Relaxed structures: I4/m XeIF7(110) on Pbca HfO2(010)

1 cell of XeIF7(110) on 2 of HfO2(010), with [1-11] along [10-1]; the film is strained by −1.0% and −3.9% in the plane and +2.8% along its normal. The learned potential PET-MAD placed the film on the substrate, for up to three pairs of terminations. DFT then relaxed up to 6 Å on each side of the interface, with the rest of the substrate held and the rest of the film rigid, and the same atoms of each slab alone.

The interface (56 F, 32 Hf, 8 I, 64 O and 8 Xe atoms), relaxed in r2SCAN+rVV10:
168
Lattice="5.037 5.2138 0 -5.037 5.2138 0 0 0 57.6" pbc="T T F"
O -2.98 3.417 6.872
O 2.057 3.417 6.872
O -0.464 4.408 6.875
O -0.464 9.621 6.875
Hf -1.346 2.945 7.88
Hf -3.865 4.876 7.879
Hf 1.172 4.876 7.879
Hf -1.346 8.159 7.88
O -0.033 1.41 8.688
O -2.551 6.411 8.688
O 2.486 6.411 8.688
O -0.033 6.624 8.688
O -2.48 3.921 9.3
O 0.038 3.901 9.301
O 2.557 3.921 9.3
O 0.038 9.114 9.301
Hf 1.271 2.375 10.136
Hf -1.247 5.445 10.136
Hf 3.79 5.445 10.136
Hf 1.271 7.589 10.136
O 0.634 0.657 11.079
O -1.885 1.951 11.08
O 0.634 5.871 11.079
O -1.885 7.165 11.08
O 0.655 3.249 11.894
O -1.864 4.573 11.894
O 3.173 4.573 11.894
O 0.655 8.463 11.894
Hf -1.23 2.79 12.835
Hf -3.749 5.031 12.835
Hf 1.288 5.031 12.835
Hf -1.23 8.004 12.835
O -0.012 1.242 13.749
O -0.012 6.456 13.749
O -2.531 6.579 13.749
O 2.506 6.579 13.749
O -2.506 3.849 14.218
O 2.531 3.849 14.218
O 0.012 3.972 14.218
O 0.012 9.185 14.218
Hf 1.23 2.424 15.132
Hf -1.288 5.397 15.132
Hf 3.749 5.397 15.132
Hf 1.23 7.638 15.132
O -0.662 1.962 16.066
O -3.181 5.859 16.066
O 1.856 5.859 16.066
O -0.662 7.176 16.066
O 1.856 3.252 16.885
O -0.662 4.569 16.885
O 4.375 4.569 16.885
O 1.856 8.466 16.885
Hf -1.288 2.79 17.819
Hf -3.807 5.031 17.819
Hf 1.23 5.031 17.819
Hf -1.288 8.004 17.819
O 0.012 1.365 18.733
O -2.506 6.456 18.733
O 2.531 6.456 18.733
O 0.012 6.579 18.733
O -0.012 3.849 19.202
O -2.531 3.972 19.202
O 2.506 3.972 19.202
O -0.012 9.063 19.202
Hf 1.288 2.424 20.116
Hf -1.23 5.397 20.116
Hf 3.807 5.397 20.116
Hf 1.288 7.638 20.116
O -1.855 1.967 21.03
O -4.383 5.863 21.026
O 0.663 5.871 21.094
O -1.882 7.17 21.094
O -1.87 4.561 21.816
O 0.665 3.284 21.88
O 3.194 4.573 21.887
O 0.624 8.457 21.867
Hf -1.206 2.799 22.747
Hf -3.794 4.999 22.774
Hf 1.299 5.025 22.866
Hf -1.213 7.997 22.854
O 0.015 1.272 23.65
O 2.554 6.584 23.688
O -2.516 6.452 23.774
O -0.003 6.461 23.833
O -2.496 3.857 24.039
O 2.524 3.782 24.191
O 0.005 3.946 24.324
O 0.033 9.203 24.256
Hf 1.174 2.313 25.121
Hf -1.394 5.346 25.09
Hf 3.717 5.476 25.149
Hf 1.408 7.645 25.191
O -0.347 1.623 26.141
O 2.03 6.03 26.055
O -0.424 7.128 26.204
O -2.693 6.292 26.313
F -2.509 3.677 26.4
F 1.83 3.424 26.849
F -0.894 9.407 26.91
I -1.511 7.646 27.671
F -0.517 5.222 28.189
F 0.178 7.856 28.57
F 3.002 3.754 29.028
F -3.002 5.72 29.303
Xe 0.23 5.172 30.085
Xe 0.229 0.353 30.155
F 3.454 5.496 31.084
F 1.899 2.621 31.246
F 1.849 7.656 31.177
F -0.746 2.949 31.926
F -0.661 8.28 31.946
F 0.915 5.159 31.98
I 2.752 7.53 32.849
I 2.726 3.116 32.888
F -2.694 4.116 32.851
F -1.942 6.522 32.9
F 4.517 5.426 33.687
F 1.17 2.466 33.803
F 1.096 7.473 33.77
F -1.46 2.894 34.484
F -1.414 8.199 34.548
F 2.053 5.213 34.728
Xe -4.803 5.37 35.579
Xe 0.226 5.368 35.558
F -1.604 5.494 36.389
F 1.847 2.498 36.588
F 1.871 7.809 36.668
F -0.688 3.186 37.357
F -0.754 8.286 37.364
F -4.053 5.256 37.473
I -2.273 7.57 38.239
I -2.342 3.134 38.297
F 2.277 4.143 38.279
F 3.177 6.555 38.278
F -0.52 5.426 39.078
F 1.096 2.259 39.161
F 1.17 7.68 39.194
F -1.415 2.985 39.94
F -1.46 8.108 39.875
F -2.984 5.213 40.119
Xe -4.811 5.368 40.949
Xe 0.234 5.37 40.971
F 3.433 5.494 41.78
F 1.847 7.712 41.979
F 1.871 2.595 42.059
F -0.688 8.4 42.748
F -0.754 3.072 42.755
F 0.983 5.256 42.864
I 2.696 3.179 43.695
F -2.695 4.181 43.689
I 2.737 7.575 43.656
F -1.974 6.569 43.753
F 4.545 5.522 44.429
F 1.125 2.62 44.644
F 1.05 7.561 44.563
F -1.521 2.814 45.353
F -1.44 8.242 45.389
F 2.012 5.247 45.54
Xe 0.148 5.256 46.359
Xe -4.835 5.416 46.353
F -1.676 5.276 47.208
F 1.583 7.795 47.523
F -0.815 2.747 48.176
F -4.19 5.293 48.253
I -2.473 3.199 49.066
F 2.608 6.597 49.424
F 0.963 8.307 50.084
F -1.5 3.305 50.702

The strained slab of I4/m XeIF7(110) alone (56 F, 8 I and 8 Xe atoms), relaxed in r2SCAN+rVV10:
72
Lattice="5.037 5.2138 0 -5.037 5.2138 0 0 0 38.4" pbc="T T F"
F 1.984 2.449 6.695
F -0.515 7.807 7.467
F 2.832 4.177 8.211
I -2.16 7.556 8.359
F 1.201 2.693 9.22
F -0.422 5.432 9.183
F -1.28 8.026 9.991
F -2.96 5.447 10.284
Xe 0.226 5.333 11.067
Xe -4.772 5.442 11.134
F 3.45 5.45 11.982
F 1.856 7.731 12.107
F 1.904 2.68 12.16
F -0.749 2.973 12.849
F -0.658 8.321 12.901
F 0.908 5.247 12.99
I 2.713 3.163 13.816
F -2.694 4.169 13.755
F -1.979 6.563 13.837
I 2.747 7.583 13.786
F 4.507 5.483 14.619
F 1.16 2.524 14.735
F 1.086 7.53 14.702
F -1.47 2.951 15.416
F -1.424 8.256 15.48
F 2.043 5.27 15.66
Xe -4.813 5.428 16.511
Xe 0.216 5.425 16.49
F -1.614 5.551 17.321
F 1.837 2.555 17.52
F 1.861 7.866 17.6
F -0.698 3.244 18.289
F -0.764 8.343 18.296
F -4.063 5.314 18.405
I -2.352 3.191 19.23
F 2.267 4.2 19.211
F 3.167 6.612 19.21
I -2.283 7.627 19.171
F -0.53 5.483 20.01
F 1.086 2.316 20.093
F 1.16 7.737 20.126
F -1.47 8.165 20.807
F -1.424 3.042 20.872
F -2.994 5.27 21.051
Xe -4.821 5.425 21.881
Xe 0.224 5.428 21.902
F 3.423 5.551 22.712
F 1.837 7.769 22.911
F 1.861 2.652 22.991
F -0.764 3.129 23.687
F -0.698 8.457 23.68
F 0.974 5.314 23.796
I -2.31 2.419 24.587
I 2.686 3.236 24.627
F -2.705 4.238 24.621
F -1.983 6.626 24.685
F 4.535 5.58 25.361
F 1.04 7.618 25.495
F 1.115 2.677 25.576
F -1.531 2.871 26.285
F -1.45 8.3 26.321
F 2.003 5.304 26.472
Xe 0.192 0.26 27.285
Xe 0.139 5.313 27.291
F -1.686 5.333 28.14
F 1.574 7.852 28.455
F -0.825 2.804 29.108
F -4.2 5.35 29.185
I -2.482 3.256 29.998
F 2.598 6.654 30.356
F 0.953 8.364 31.016
F -1.51 3.362 31.634
